Relaxed structures from a DFT study of Co on W's site beside a vacancy of S in free-standing monolayer 2H-WS2

They can include metastable forms and reference structures, such as a clean host or a free molecule. Learned potentials proposed many of the starting structures, and made any amorphous part.

A slab (CoS71W35, charge -1), relaxed in HSE06:
107
Lattice="18.9535 0 0 -9.4768 16.4142 0 0 0 19" pbc="T T F"
S 3.186 1.847 7.916
S 15.765 1.848 7.914
S -1.596 4.543 7.946
S 1.597 4.543 7.947
S -6.288 12.736 7.939
S 6.289 12.736 7.94
S 9.477 12.757 7.945
S -7.843 15.464 7.892
S -4.697 15.489 7.921
S 4.697 15.489 7.919
S 7.845 15.464 7.893
S 6.327 1.841 7.963
S 9.476 1.834 7.976
S 12.626 1.841 7.962
S 4.747 4.58 7.98
S 7.899 4.572 7.989
S 11.053 4.572 7.989
S 14.205 4.581 7.978
S -3.159 7.29 7.982
S 0 7.283 7.976
S 3.159 7.289 7.984
S 6.319 7.301 7.993
S 9.476 7.302 7.995
S 12.634 7.302 7.991
S -4.731 10.018 7.98
S -1.576 10.02 7.977
S 1.576 10.02 7.977
S 4.731 10.018 7.981
S 7.895 10.028 7.981
S 11.058 10.028 7.981
S -3.144 12.752 7.963
S 0 12.757 7.968
S 3.144 12.752 7.963
S -1.568 15.501 7.96
S 1.568 15.501 7.96
S -0.003 1.515 8.335
Co 9.477 15.865 9.325
W 3.22 0.046 9.446
W 15.733 0.047 9.445
W 6.324 -0.002 9.508
W 9.477 0.002 9.525
W 12.63 -0.001 9.507
W 1.59 2.738 9.46
W 4.736 2.749 9.515
W 7.897 2.741 9.536
W 11.056 2.741 9.535
W 14.216 2.749 9.514
W 17.361 2.739 9.46
W 0 5.441 9.519
W -3.152 5.467 9.539
W 3.151 5.467 9.541
W 6.319 5.479 9.548
W 12.634 5.479 9.546
W -4.732 8.204 9.546
W -1.578 8.197 9.536
W 1.577 8.197 9.537
W 4.732 8.203 9.547
W 7.896 8.215 9.55
W 11.057 8.215 9.549
W -6.31 10.943 9.531
W -3.152 10.937 9.533
W 0 10.937 9.533
W 3.152 10.937 9.533
W 6.31 10.943 9.531
W 9.477 10.953 9.525
W -7.85 13.682 9.474
W -4.731 13.674 9.503
W -1.575 13.678 9.522
W 1.575 13.678 9.522
W 4.731 13.674 9.503
W 7.852 13.682 9.474
W 9.476 5.478 9.551
S -7.943 15.595 10.91
S 7.943 15.595 10.911
S 3.113 1.824 11.048
S 15.839 1.824 11.047
S 9.478 12.819 11.039
S -4.748 15.511 11.048
S 4.748 15.512 11.047
S 6.307 1.82 11.076
S 9.477 1.822 11.09
S 12.647 1.82 11.075
S -1.552 4.507 11.076
S 1.55 4.505 11.077
S 4.732 4.556 11.092
S 7.896 4.558 11.104
S 11.058 4.558 11.103
S 14.221 4.556 11.091
S -3.149 7.284 11.101
S -0.001 7.265 11.082
S 3.148 7.284 11.102
S 6.315 7.302 11.108
S 9.477 7.304 11.108
S 12.638 7.302 11.107
S -4.733 10.035 11.095
S -1.576 10.025 11.092
S 1.576 10.025 11.093
S 4.733 10.036 11.096
S 7.899 10.053 11.094
S 11.054 10.053 11.093
S -6.314 12.787 11.07
S -3.159 12.773 11.077
S 0 12.768 11.084
S 3.16 12.773 11.077
S 6.315 12.788 11.07
S -1.584 15.505 11.077
S 1.584 15.505 11.077

A slab (CoS71W35, charge -1, net moment 2 μB), relaxed in HSE06:
107
Lattice="18.9535 0 0 -9.4768 16.4142 0 0 0 19" pbc="T T F"
S 3.145 1.831 7.909
S 15.809 1.831 7.909
S -1.601 4.6 7.896
S 1.601 4.6 7.896
S 0 7.331 7.942
S -6.306 12.738 7.943
S 6.306 12.738 7.943
S 9.477 12.717 7.941
S -7.894 15.455 7.894
S -4.726 15.489 7.93
S 4.726 15.489 7.93
S 7.894 15.455 7.894
S 6.31 1.835 7.961
S 9.477 1.831 7.978
S 12.643 1.835 7.961
S 4.74 4.566 7.968
S 7.896 4.56 7.988
S 11.058 4.56 7.988
S 14.214 4.566 7.968
S -3.165 7.306 7.967
S 3.165 7.306 7.967
S 6.317 7.29 7.987
S 9.477 7.285 7.993
S 12.637 7.29 7.987
S -4.737 10.024 7.976
S -1.581 10.043 7.965
S 1.581 10.043 7.965
S 4.737 10.024 7.976
S 7.894 10.009 7.98
S 11.06 10.009 7.98
S -3.154 12.763 7.962
S 0 12.773 7.965
S 3.154 12.763 7.962
S -1.577 15.508 7.964
S 1.578 15.508 7.964
S 0 1.711 8.069
Co 9.477 16.102 9.345
W 3.153 0.004 9.445
W 15.801 0.004 9.446
W -1.516 2.805 9.399
W 1.516 2.805 9.399
W 6.304 0.003 9.509
W 9.477 0.003 9.527
W 12.649 0.003 9.509
W 4.708 2.737 9.503
W 7.887 2.732 9.535
W 11.067 2.732 9.535
W 14.246 2.737 9.503
W -3.145 5.476 9.518
W 0 5.486 9.473
W 3.146 5.476 9.518
W 6.309 5.467 9.541
W 9.477 5.464 9.549
W 12.645 5.467 9.541
W -4.733 8.205 9.538
W -1.578 8.216 9.517
W 1.579 8.216 9.517
W 4.733 8.205 9.538
W 7.894 8.197 9.547
W 11.06 8.197 9.547
W -6.313 10.939 9.53
W -3.158 10.946 9.527
W 3.158 10.946 9.527
W 6.313 10.939 9.53
W 9.477 10.927 9.528
W 0 10.951 9.524
W 7.898 13.64 9.479
W 11.056 13.64 9.479
W -4.744 13.676 9.505
W -1.581 13.684 9.522
W 1.581 13.684 9.522
W 4.744 13.676 9.505
S -7.988 15.586 10.917
S 7.988 15.586 10.917
S 3.029 1.83 11.003
S 15.924 1.83 11.003
S -1.523 4.533 11.046
S 1.524 4.533 11.046
S -4.777 15.516 11.042
S 4.778 15.516 11.042
S 6.279 1.819 11.073
S 9.477 1.82 11.089
S 12.675 1.819 11.073
S 4.71 4.544 11.078
S 7.887 4.549 11.1
S 11.067 4.549 11.1
S 14.244 4.544 11.078
S -3.142 7.289 11.085
S 0 7.287 11.059
S 3.143 7.289 11.085
S 6.307 7.288 11.102
S 9.477 7.288 11.106
S 12.647 7.288 11.102
S -4.734 10.035 11.092
S -1.577 10.035 11.082
S 1.577 10.035 11.082
S 4.734 10.035 11.092
S 7.894 10.03 11.094
S 11.06 10.03 11.094
S -6.328 12.782 11.071
S -3.167 12.778 11.076
S 0 12.776 11.081
S 3.167 12.777 11.076
S 6.328 12.782 11.071
S 9.477 12.77 11.061
S -1.593 15.51 11.076
S 1.594 15.51 11.076

A slab (CoS71W35, charge -1, net moment 4 μB), relaxed in HSE06:
107
Lattice="18.9535 0 0 -9.4768 16.4142 0 0 0 19" pbc="T T F"
S 3.151 1.822 7.908
S 15.802 1.822 7.908
S -1.602 4.597 7.892
S 1.601 4.597 7.892
S 0 7.328 7.942
S -7.857 15.46 7.892
S -4.71 15.488 7.938
S 4.71 15.488 7.938
S 7.857 15.46 7.891
S 0 1.778 7.952
S 6.316 1.833 7.96
S 9.477 1.831 7.979
S 12.637 1.833 7.96
S 4.743 4.565 7.965
S 7.898 4.564 7.987
S 11.056 4.564 7.987
S 14.21 4.565 7.965
S -3.166 7.304 7.968
S 3.166 7.304 7.968
S 6.32 7.296 7.988
S 9.477 7.293 7.995
S 12.634 7.296 7.988
S -4.738 10.026 7.981
S -1.581 10.04 7.969
S 1.581 10.04 7.969
S 4.738 10.026 7.981
S 7.897 10.022 7.988
S 11.057 10.022 7.988
S -6.308 12.746 7.962
S 6.308 12.746 7.962
S 9.477 12.749 7.961
S -3.152 12.76 7.967
S 0 12.768 7.97
S 3.152 12.76 7.967
S -1.572 15.504 7.966
S 1.572 15.504 7.966
W -1.516 2.79 9.388
W 1.516 2.79 9.389
Co 9.476 16.404 9.409
W 6.317 0.004 9.512
W 9.477 0.003 9.529
W 12.637 0.004 9.512
W 4.713 2.734 9.5
W 7.889 2.735 9.535
W 11.065 2.735 9.535
W 14.241 2.735 9.5
W -3.146 5.469 9.513
W 0 5.478 9.469
W 3.146 5.469 9.513
W 6.31 5.469 9.54
W 9.477 5.469 9.549
W 12.644 5.469 9.54
W -4.734 8.205 9.54
W -1.579 8.211 9.519
W 1.578 8.211 9.519
W 4.734 8.205 9.54
W -6.312 10.941 9.538
W -3.157 10.944 9.533
W 0 10.946 9.528
W 3.157 10.944 9.533
W 6.312 10.941 9.538
W 9.477 10.944 9.539
W -4.734 13.678 9.515
W -1.579 13.68 9.527
W 1.579 13.68 9.527
W 4.734 13.678 9.515
W 7.898 13.668 9.502
W 11.055 13.668 9.502
W -6.317 16.403 9.454
W 6.317 16.403 9.454
W 7.895 8.204 9.55
W 11.058 8.204 9.551
S 3.034 1.83 10.997
S 15.919 1.83 10.996
S -1.523 4.518 11.035
S 1.523 4.519 11.035
S 4.757 15.519 11.05
S -7.92 15.568 10.984
S 7.919 15.567 10.984
S 6.283 1.823 11.074
S 9.477 1.823 11.09
S 12.671 1.823 11.074
S 4.711 4.542 11.076
S 14.242 4.542 11.076
S 7.888 4.552 11.099
S 11.066 4.552 11.099
S -3.143 7.281 11.084
S 0 7.278 11.059
S 3.143 7.282 11.084
S 6.308 7.29 11.103
S 9.477 7.292 11.109
S 12.645 7.29 11.103
S -4.732 10.032 11.097
S -1.576 10.028 11.086
S 1.576 10.028 11.086
S 4.732 10.032 11.097
S 7.895 10.037 11.101
S 11.059 10.037 11.101
S -6.32 12.782 11.078
S -3.161 12.774 11.084
S 0 12.77 11.086
S 3.161 12.774 11.084
S 6.32 12.782 11.077
S 9.477 12.79 11.077
S -4.757 15.518 11.05
S -1.587 15.508 11.08
S 1.587 15.508 11.08

A slab (CoS71W35, charge -1, net moment 2 μB), relaxed in HSE06:
107
Lattice="18.9535 0 0 -9.4768 16.4142 0 0 0 19" pbc="T T F"
S -0.001 1.792 7.935
S 3.136 1.826 7.939
S 15.817 1.827 7.941
S -1.602 4.593 7.908
S 1.601 4.593 7.906
S -7.835 15.456 7.875
S 7.836 15.457 7.876
S 6.313 1.832 7.986
S 9.477 1.83 8.007
S 12.641 1.832 7.988
S 4.741 4.559 7.989
S 7.896 4.559 8.012
S 11.057 4.559 8.012
S 14.212 4.559 7.99
S -3.167 7.3 7.985
S 0 7.332 7.953
S 3.166 7.3 7.985
S 6.318 7.29 8.006
S 9.476 7.287 8.012
S 12.635 7.29 8.005
S -4.736 10.024 7.993
S -1.581 10.04 7.984
S 1.581 10.04 7.984
S 4.736 10.023 7.994
S 7.894 10.016 7.996
S 11.058 10.017 7.995
S -6.304 12.744 7.966
S 6.304 12.744 7.968
S 9.476 12.743 7.954
S -3.149 12.761 7.983
S 0 12.77 7.989
S 3.15 12.762 7.984
S -4.707 15.49 7.957
S -1.572 15.506 7.991
S 1.573 15.506 7.992
S 4.708 15.491 7.959
Co 9.477 16.382 9.346
W -1.481 2.803 9.414
W 1.48 2.803 9.411
W 6.315 0.004 9.537
W 12.639 0.004 9.538
W 4.708 2.732 9.525
W 14.245 2.733 9.528
W -3.144 5.466 9.533
W 0 5.481 9.479
W 3.143 5.465 9.533
W -1.579 8.211 9.533
W 1.579 8.211 9.533
W -6.313 10.941 9.546
W -3.157 10.943 9.547
W 0 10.945 9.544
W 3.158 10.943 9.547
W 6.313 10.94 9.546
W 9.477 10.942 9.541
W -4.735 13.677 9.527
W -1.579 13.679 9.547
W 1.58 13.679 9.547
W 4.736 13.677 9.528
W 7.905 13.671 9.492
W 11.049 13.671 9.49
W -6.324 16.393 9.471
W 6.325 16.394 9.473
W 9.477 0.002 9.556
W 7.886 2.733 9.562
W 11.067 2.733 9.562
W 6.307 5.467 9.562
W 9.476 5.467 9.572
W 12.646 5.468 9.562
W -4.734 8.204 9.556
W 4.733 8.204 9.556
W 7.895 8.202 9.564
W 11.058 8.203 9.564
S 3.015 1.829 11.009
S 15.937 1.829 11.012
S -7.953 15.579 10.962
S 7.953 15.579 10.965
S 6.278 1.821 11.101
S 9.476 1.822 11.117
S 12.675 1.821 11.102
S -1.511 4.524 11.059
S 1.509 4.523 11.058
S 4.707 4.54 11.099
S 14.246 4.542 11.1
S 7.886 4.553 11.123
S 11.067 4.554 11.123
S -3.142 7.283 11.1
S 0 7.279 11.072
S 3.141 7.281 11.1
S 6.308 7.292 11.12
S 9.477 7.295 11.125
S 12.645 7.292 11.12
S -4.736 10.034 11.109
S -1.577 10.027 11.1
S 1.577 10.027 11.1
S 4.736 10.034 11.109
S 7.897 10.04 11.108
S 11.056 10.04 11.108
S -6.334 12.786 11.079
S -3.166 12.772 11.1
S 0 12.767 11.105
S 3.166 12.772 11.101
S 6.334 12.786 11.081
S 9.477 12.792 11.071
S -4.762 15.513 11.068
S -1.589 15.505 11.104
S 1.589 15.505 11.105
S 4.762 15.514 11.07

A slab (CoS71W35, charge -2, net moment 1 μB), relaxed in r2SCAN+rVV10:
107
Lattice="19.0199 0 0 -9.5099 16.4717 0 0 0 19" pbc="T T F"
S 3.177 1.865 7.928
S 15.842 1.866 7.927
S -6.305 12.78 7.932
S 6.304 12.78 7.932
S 9.51 12.799 7.934
S -7.867 15.519 7.885
S -4.716 15.545 7.919
S 4.716 15.545 7.92
S 7.867 15.519 7.885
S 6.343 1.843 7.974
S 9.509 1.838 7.986
S 12.675 1.843 7.974
S -1.586 4.556 7.954
S 1.585 4.555 7.955
S 4.756 4.593 7.986
S 7.924 4.582 7.995
S 11.094 4.582 7.995
S 14.263 4.593 7.985
S -3.165 7.313 7.983
S 0 7.317 7.978
S 3.165 7.313 7.984
S 6.337 7.322 7.992
S 9.509 7.321 7.995
S 12.682 7.322 7.992
S -4.744 10.052 7.979
S -1.581 10.059 7.977
S 1.581 10.059 7.977
S 4.743 10.052 7.979
S 7.919 10.059 7.976
S 11.1 10.059 7.976
S -3.153 12.8 7.966
S 0 12.805 7.972
S 3.153 12.8 7.966
S -1.576 15.558 7.969
S 1.575 15.558 7.969
S -0.001 1.501 8.307
Co 9.51 15.903 9.298
W 3.238 0.047 9.459
W 9.51 0 9.538
W 15.781 0.047 9.459
W 7.921 2.746 9.548
W 11.098 2.746 9.548
W -1.577 2.759 9.49
W 1.574 2.757 9.49
W 4.743 2.756 9.525
W 14.276 2.756 9.525
W -3.152 5.486 9.546
W -0.001 5.47 9.527
W 3.152 5.485 9.546
W -4.746 8.232 9.549
W -1.583 8.232 9.542
W 1.582 8.232 9.542
W 4.745 8.232 9.55
W 11.097 8.242 9.55
W -6.329 10.982 9.53
W -3.163 10.977 9.537
W 0 10.978 9.539
W 3.162 10.977 9.537
W 6.329 10.982 9.53
W 9.51 10.991 9.52
W -7.875 13.726 9.466
W -4.749 13.724 9.508
W -1.58 13.727 9.531
W 1.58 13.727 9.531
W 4.749 13.724 9.508
W 7.875 13.726 9.466
W -3.172 16.464 9.52
W 3.171 16.464 9.52
W 6.337 5.496 9.554
W 9.509 5.493 9.558
W 12.682 5.496 9.554
W 7.922 8.242 9.55
S -7.993 15.657 10.898
S 7.994 15.658 10.897
S 9.51 12.86 11.036
S 3.106 1.83 11.06
S 6.321 1.824 11.092
S 9.509 1.827 11.106
S 12.698 1.824 11.092
S 15.913 1.83 11.06
S -1.546 4.532 11.1
S 1.545 4.531 11.1
S 4.742 4.572 11.104
S 7.92 4.573 11.115
S 11.099 4.573 11.115
S 14.277 4.572 11.104
S -3.157 7.311 11.109
S 0 7.302 11.094
S 3.157 7.31 11.11
S 6.335 7.328 11.114
S 9.51 7.33 11.114
S 12.684 7.328 11.114
S -4.75 10.071 11.101
S -1.583 10.064 11.103
S 1.582 10.064 11.103
S 4.749 10.071 11.102
S 7.927 10.089 11.094
S 11.093 10.089 11.094
S -6.342 12.833 11.075
S -3.173 12.818 11.086
S 0 12.813 11.097
S 3.173 12.818 11.086
S 6.341 12.834 11.075
S -4.771 15.559 11.068
S -1.592 15.557 11.093
S 1.592 15.557 11.093
S 4.77 15.56 11.068

A slab (CoS71W35, charge -2, net moment 3 μB), relaxed in r2SCAN+rVV10:
107
Lattice="19.0199 0 0 -9.5099 16.4717 0 0 0 19" pbc="T T F"
S 3.159 1.836 7.926
S 15.864 1.834 7.927
S -1.598 4.589 7.914
S 1.599 4.59 7.913
S -7.878 15.514 7.879
S 7.87 15.506 7.875
S 0.002 1.732 7.977
S 6.335 1.839 7.98
S 9.51 1.836 7.998
S 12.686 1.839 7.98
S 4.756 4.579 7.982
S 7.924 4.577 8.003
S 11.096 4.577 8.003
S 14.265 4.577 7.983
S -3.173 7.321 7.98
S 0 7.344 7.954
S 3.172 7.322 7.98
S 6.339 7.319 7.999
S 9.51 7.317 8.006
S 12.681 7.318 8
S -4.752 10.059 7.989
S -1.586 10.071 7.98
S 1.584 10.071 7.98
S 4.75 10.059 7.989
S 7.922 10.058 7.991
S 11.097 10.058 7.991
S -6.325 12.793 7.961
S -3.162 12.806 7.978
S -0.001 12.813 7.983
S 3.159 12.805 7.978
S 6.321 12.79 7.96
S 9.509 12.8 7.957
S -4.736 15.549 7.952
S 4.734 15.548 7.953
S -1.58 15.559 7.983
S 1.579 15.559 7.983
W -1.497 2.776 9.421
W 1.503 2.778 9.421
Co 9.491 16.415 9.351
W 3.163 0.007 9.471
W 6.334 0.001 9.533
W 12.684 0 9.534
W 15.857 0.001 9.472
W 4.725 2.745 9.524
W 14.296 2.743 9.524
W -3.151 5.482 9.532
W 0.001 5.492 9.49
W 3.151 5.483 9.532
W -1.582 8.236 9.535
W 1.582 8.236 9.535
W -6.333 10.984 9.546
W -3.167 10.981 9.546
W -0.001 10.982 9.544
W 3.165 10.981 9.546
W 6.331 10.982 9.546
W 9.509 10.988 9.542
W -7.921 13.727 9.494
W -4.753 13.726 9.526
W -1.585 13.727 9.544
W 1.583 13.727 9.544
W 4.751 13.724 9.526
W 7.916 13.723 9.494
W 9.509 0.001 9.551
W 7.915 2.743 9.557
W 11.105 2.742 9.557
W 6.33 5.488 9.558
W 9.51 5.488 9.567
W 12.691 5.488 9.558
W -4.747 8.232 9.554
W 4.746 8.232 9.554
W 7.922 8.236 9.562
W 11.098 8.235 9.562
S 3.044 1.834 11.028
S 15.978 1.832 11.028
S -7.988 15.639 10.97
S 7.981 15.631 10.974
S 6.302 1.827 11.101
S 9.51 1.828 11.116
S 12.718 1.826 11.101
S -1.521 4.522 11.064
S 1.523 4.523 11.063
S 4.725 4.56 11.1
S 7.915 4.57 11.122
S 11.106 4.57 11.122
S 14.296 4.559 11.101
S -3.151 7.304 11.105
S 0 7.301 11.081
S 3.15 7.304 11.105
S 6.329 7.319 11.121
S 9.51 7.323 11.125
S 12.69 7.319 11.121
S -4.751 10.069 11.112
S -1.583 10.061 11.105
S 1.581 10.061 11.105
S 4.749 10.068 11.112
S 7.924 10.079 11.111
S 11.095 10.079 11.111
S -6.352 12.834 11.088
S -3.176 12.818 11.102
S -0.001 12.812 11.107
S 3.174 12.817 11.103
S 6.348 12.831 11.089
S 9.509 12.848 11.072
S -4.786 15.572 11.068
S -1.596 15.56 11.105
S 1.594 15.559 11.105
S 4.784 15.57 11.069

A slab (CoS71W35, charge -2, net moment 3 μB), relaxed in r2SCAN+rVV10:
107
Lattice="19.0199 0 0 -9.5099 16.4717 0 0 0 19" pbc="T T F"
S 3.139 1.85 7.92
S 15.879 1.85 7.92
S -1.593 4.604 7.905
S 1.591 4.604 7.905
S -0.001 7.359 7.944
S -6.321 12.786 7.934
S 6.319 12.786 7.934
S 9.509 12.77 7.928
S -7.912 15.52 7.89
S -4.736 15.544 7.925
S 4.735 15.544 7.925
S 7.911 15.519 7.889
S -0.001 1.706 8.036
S 6.33 1.837 7.97
S 9.509 1.835 7.987
S 12.688 1.837 7.97
S 4.75 4.579 7.973
S 7.921 4.572 7.993
S 11.097 4.572 7.993
S 14.268 4.579 7.973
S -3.173 7.327 7.967
S 3.171 7.327 7.967
S 6.336 7.313 7.986
S 9.509 7.309 7.992
S 12.682 7.313 7.986
S 7.918 10.046 7.973
S 11.1 10.046 7.973
S -4.751 10.059 7.973
S -1.586 10.079 7.966
S 1.584 10.079 7.966
S 4.749 10.059 7.973
S -3.162 12.809 7.964
S -0.001 12.818 7.969
S 3.16 12.809 7.964
S -1.582 15.562 7.972
S 1.581 15.562 7.972
Co 9.508 16.138 9.317
W -1.503 2.814 9.428
W 1.501 2.814 9.428
W 3.183 0.003 9.453
W 9.509 0.001 9.54
W 15.836 0.004 9.453
W 4.719 2.743 9.512
W 7.912 2.739 9.547
W 11.106 2.739 9.547
W 14.299 2.743 9.512
W -3.149 5.492 9.523
W -0.001 5.509 9.48
W 3.148 5.492 9.523
W 6.327 5.485 9.547
W 12.691 5.485 9.547
W -4.748 8.234 9.54
W -1.585 8.247 9.522
W 1.583 8.247 9.522
W 4.746 8.234 9.54
W 7.92 8.228 9.547
W 11.098 8.228 9.547
W -6.334 10.982 9.528
W -3.169 10.984 9.531
W -0.001 10.989 9.53
W 3.167 10.984 9.531
W 6.332 10.982 9.528
W 9.509 10.972 9.521
W -4.759 13.727 9.509
W -1.585 13.73 9.531
W 1.584 13.73 9.531
W 4.757 13.727 9.509
W 7.917 13.693 9.47
W 11.101 13.693 9.47
W -3.185 16.468 9.521
W 3.183 16.468 9.521
W 9.509 5.483 9.555
S -8.031 15.649 10.907
S 8.029 15.648 10.908
S 3.026 1.836 11.012
S 15.991 1.836 11.012
S 6.297 1.823 11.089
S 9.509 1.826 11.105
S 12.721 1.823 11.089
S -1.521 4.554 11.067
S 1.52 4.554 11.067
S 4.722 4.559 11.089
S 7.912 4.566 11.111
S 11.106 4.566 11.11
S 14.296 4.559 11.089
S -3.153 7.314 11.092
S -0.001 7.32 11.07
S 3.152 7.314 11.092
S 6.328 7.317 11.107
S 9.509 7.318 11.111
S 12.69 7.317 11.107
S -4.753 10.072 11.096
S -1.584 10.07 11.092
S 1.582 10.07 11.092
S 4.751 10.072 11.096
S 7.922 10.072 11.093
S 11.096 10.072 11.093
S -6.354 12.832 11.073
S -3.18 12.82 11.086
S -0.001 12.817 11.094
S 3.178 12.821 11.086
S 6.352 12.832 11.073
S 9.509 12.824 11.053
S -4.793 15.563 11.064
S -1.599 15.56 11.092
S 1.598 15.561 11.092
S 4.792 15.563 11.064

A slab (CoS71W35, charge -2, net moment 5 μB), relaxed in r2SCAN+rVV10:
107
Lattice="19.0199 0 0 -9.5099 16.4717 0 0 0 19" pbc="T T F"
S -0.001 1.827 7.868
S 3.158 1.839 7.924
S 15.861 1.839 7.925
S -1.596 4.587 7.918
S 1.595 4.585 7.92
S -7.921 15.543 7.931
S 7.921 15.544 7.932
S 6.337 1.834 7.987
S 9.509 1.834 8.004
S 12.682 1.834 7.987
S 4.756 4.579 7.985
S 7.924 4.576 8.009
S 11.094 4.576 8.009
S 14.262 4.579 7.984
S -3.174 7.323 7.985
S 0 7.346 7.961
S 3.173 7.322 7.986
S 6.339 7.321 8.006
S 9.509 7.32 8.013
S 12.679 7.321 8.006
S -4.754 10.064 7.999
S -1.587 10.073 7.989
S 1.586 10.073 7.989
S 4.753 10.063 7.999
S 7.922 10.063 8.003
S 11.096 10.063 8.003
S -6.332 12.802 7.976
S -3.165 12.808 7.99
S -0.001 12.813 7.993
S 3.163 12.808 7.99
S 6.33 12.802 7.976
S 9.509 12.807 7.978
S -4.738 15.547 7.959
S 4.737 15.546 7.96
S -1.582 15.557 7.992
S 1.58 15.557 7.992
Co 0.001 0.095 9.418
W -1.514 2.759 9.422
W 1.512 2.755 9.423
W 3.164 0.004 9.481
W 15.854 0.003 9.482
W 4.725 2.742 9.527
W 14.293 2.742 9.526
W -3.153 5.479 9.533
W -0.001 5.487 9.488
W 3.152 5.479 9.533
W -1.583 8.235 9.541
W 1.582 8.235 9.542
W -7.925 13.725 9.521
W -4.756 13.73 9.54
W 4.755 13.73 9.541
W 7.923 13.725 9.522
W -3.178 16.469 9.543
W 3.177 16.469 9.543
W 9.509 0 9.559
W 7.915 2.741 9.563
W 11.103 2.741 9.563
W 6.33 5.487 9.563
W 9.509 5.488 9.573
W 12.689 5.487 9.562
W -4.748 8.233 9.561
W 4.746 8.233 9.561
W 7.921 8.237 9.57
W 11.097 8.237 9.57
W -6.335 10.988 9.558
W -3.168 10.982 9.556
W -0.001 10.982 9.553
W 3.167 10.982 9.556
W 6.333 10.987 9.558
W 9.509 10.99 9.556
W -1.585 13.727 9.554
W 1.584 13.727 9.555
S 3.045 1.832 11.031
S 15.974 1.833 11.03
S -7.99 15.641 11.004
S 7.989 15.639 11.004
S 6.302 1.827 11.106
S 9.509 1.828 11.122
S 12.717 1.827 11.106
S -1.526 4.514 11.057
S 1.524 4.513 11.056
S 4.724 4.558 11.103
S 7.914 4.569 11.127
S 11.105 4.569 11.127
S 14.294 4.558 11.103
S -3.152 7.3 11.108
S -0.001 7.297 11.085
S 3.151 7.3 11.108
S 6.329 7.317 11.126
S 9.509 7.322 11.132
S 12.69 7.317 11.126
S -4.751 10.068 11.121
S -1.583 10.059 11.113
S 1.582 10.059 11.113
S 4.75 10.068 11.121
S 7.923 10.078 11.122
S 11.096 10.078 11.122
S -6.348 12.835 11.106
S -3.176 12.818 11.113
S -0.001 12.812 11.117
S 3.175 12.818 11.113
S 6.347 12.834 11.106
S 9.509 12.844 11.096
S -4.789 15.573 11.086
S -1.596 15.56 11.114
S 1.595 15.56 11.114
S 4.787 15.572 11.087

A slab (CoS71W35, charge -2, net moment 1 μB), relaxed in HSE06:
107
Lattice="18.9535 0 0 -9.4768 16.4142 0 0 0 19" pbc="T T F"
S 3.173 1.862 7.932
S 15.779 1.863 7.93
S -6.282 12.735 7.939
S 6.282 12.735 7.939
S 9.477 12.756 7.941
S -7.834 15.466 7.889
S -4.695 15.491 7.926
S 4.696 15.492 7.926
S 7.836 15.467 7.889
S 6.325 1.836 7.978
S 9.476 1.832 7.99
S 12.627 1.836 7.977
S -1.585 4.539 7.959
S 1.584 4.535 7.962
S 4.742 4.579 7.991
S 7.898 4.568 8
S 11.055 4.568 7.999
S 14.211 4.58 7.99
S -3.155 7.288 7.989
S 0 7.288 7.984
S 3.154 7.286 7.991
S 6.316 7.298 7.998
S 9.476 7.297 8
S 12.637 7.298 7.997
S -4.727 10.017 7.985
S -1.575 10.022 7.983
S 1.575 10.022 7.983
S 4.727 10.017 7.985
S 7.892 10.025 7.982
S 11.061 10.025 7.982
S -3.142 12.754 7.971
S 0 12.759 7.977
S 3.142 12.754 7.971
S -1.568 15.501 7.972
S 1.568 15.501 7.972
S -0.002 1.503 8.294
Co 9.478 15.862 9.29
W 3.229 0.049 9.457
W 9.477 -0.001 9.538
W 15.725 0.051 9.457
W -1.58 2.745 9.49
W 1.576 2.74 9.491
W 4.732 2.748 9.526
W 7.896 2.738 9.548
W 11.057 2.738 9.547
W 14.22 2.748 9.524
W -0.001 5.447 9.526
W -3.144 5.466 9.547
W 3.143 5.465 9.549
W -1.577 8.201 9.543
W 1.577 8.201 9.543
W -6.307 10.943 9.532
W -3.151 10.938 9.538
W 0 10.938 9.54
W 3.151 10.938 9.538
W 6.306 10.943 9.532
W 9.477 10.953 9.522
W -7.85 13.676 9.469
W -4.731 13.675 9.509
W -1.574 13.678 9.532
W 1.574 13.678 9.532
W 4.731 13.676 9.509
W 7.85 13.676 9.469
W -3.155 16.407 9.52
W 3.155 16.407 9.52
W 6.317 5.478 9.555
W 9.476 5.475 9.558
W 12.636 5.478 9.555
W -4.73 8.203 9.551
W 4.729 8.203 9.551
W 7.895 8.214 9.552
W 11.058 8.214 9.552
S -7.962 15.603 10.894
S 7.964 15.605 10.894
S 9.477 12.817 11.034
S 3.108 1.824 11.056
S 6.304 1.817 11.088
S 9.477 1.82 11.101
S 12.649 1.817 11.087
S 15.844 1.824 11.055
S -1.543 4.514 11.095
S 1.541 4.512 11.095
S 4.729 4.556 11.101
S 7.894 4.558 11.111
S 11.059 4.558 11.111
S 14.224 4.557 11.099
S -3.147 7.285 11.106
S 0 7.272 11.09
S 3.146 7.284 11.107
S 6.314 7.303 11.111
S 9.477 7.305 11.111
S 12.639 7.303 11.111
S -4.733 10.036 11.099
S -1.577 10.027 11.099
S 1.576 10.027 11.1
S 4.733 10.036 11.099
S 7.899 10.054 11.092
S 11.054 10.054 11.091
S -6.318 12.789 11.072
S -3.161 12.773 11.083
S 0 12.767 11.093
S 3.162 12.773 11.083
S 6.318 12.789 11.072
S -4.751 15.507 11.062
S -1.584 15.502 11.089
S 1.585 15.502 11.089
S 4.752 15.508 11.062
